Relaxed structures from a DFT study of the gas-phase silylation Nb(CH3O)5 + Si2H6 → Nb(CH3O)4(SiH3) + SiH3OCH3

They can include metastable forms and fragments. Learned potentials proposed many of the starting structures.

A free molecule (4 C, 15 H, 1 Nb, 4 O and 1 Si atoms, singlet), relaxed in ωB97X-D3(BJ):
25
pbc="F F F"
Nb -0.492 0.166 0.051
C -0.95 0.159 -2.972
H -1.87 -0.379 -3.257
H -0.094 -0.535 -3.036
H -0.797 0.986 -3.684
O -1.073 0.684 -1.671
C -1.678 2.599 1.802
H -2.324 3.331 1.288
H -0.736 3.095 2.088
H -2.19 2.253 2.716
O -1.425 1.515 0.957
C -0.996 -2.618 1.214
H -1.935 -3.076 0.858
H -0.816 -2.955 2.248
H -0.166 -2.963 0.574
O -1.098 -1.214 1.195
C 2.133 -1.462 -0.867
H 2.793 -0.663 -1.247
H 2.132 -2.292 -1.595
H 2.547 -1.831 0.087
O 0.828 -0.986 -0.692
Si 1.676 1.374 0.87
H 2.514 0.44 1.684
H 1.498 2.608 1.691
H 2.52 1.763 -0.302

The products' complex (5 C, 21 H, 1 Nb, 5 O and 2 Si atoms, singlet), relaxed in ωB97X-D3(BJ):
34
pbc="F F F"
Nb -0.58 -0.46 0.441
C 0.72 -2.701 2.295
H 0.908 -2.144 3.226
H 1.684 -2.92 1.809
H 0.211 -3.649 2.531
O -0.088 -1.938 1.434
C -2.297 -0.938 -2.097
H -2.538 0.092 -2.415
H -1.437 -1.292 -2.692
H -3.167 -1.582 -2.305
O -1.996 -0.98 -0.727
C 1.691 -1.877 -1.236
H 1.282 -2.858 -0.947
H 2.051 -1.937 -2.277
H 2.54 -1.624 -0.579
O 0.68 -0.896 -1.152
C -0.935 2.438 -0.873
H -0.469 2.959 -0.022
H -2.012 2.316 -0.688
H -0.776 3.026 -1.787
O -0.353 1.149 -1.027
C -1.61 1.727 2.535
H -1.957 1.35 3.511
H -2.358 2.435 2.14
H -0.653 2.254 2.678
O -1.452 0.654 1.646
Si 1.615 0.729 1.378
H 1.54 0.75 2.881
H 1.776 2.167 0.99
H 2.93 0.081 1.084
Si 0.972 0.768 -2.111
H 2.354 0.797 -1.558
H 0.82 -0.042 -3.355
H 0.905 2.147 -2.732
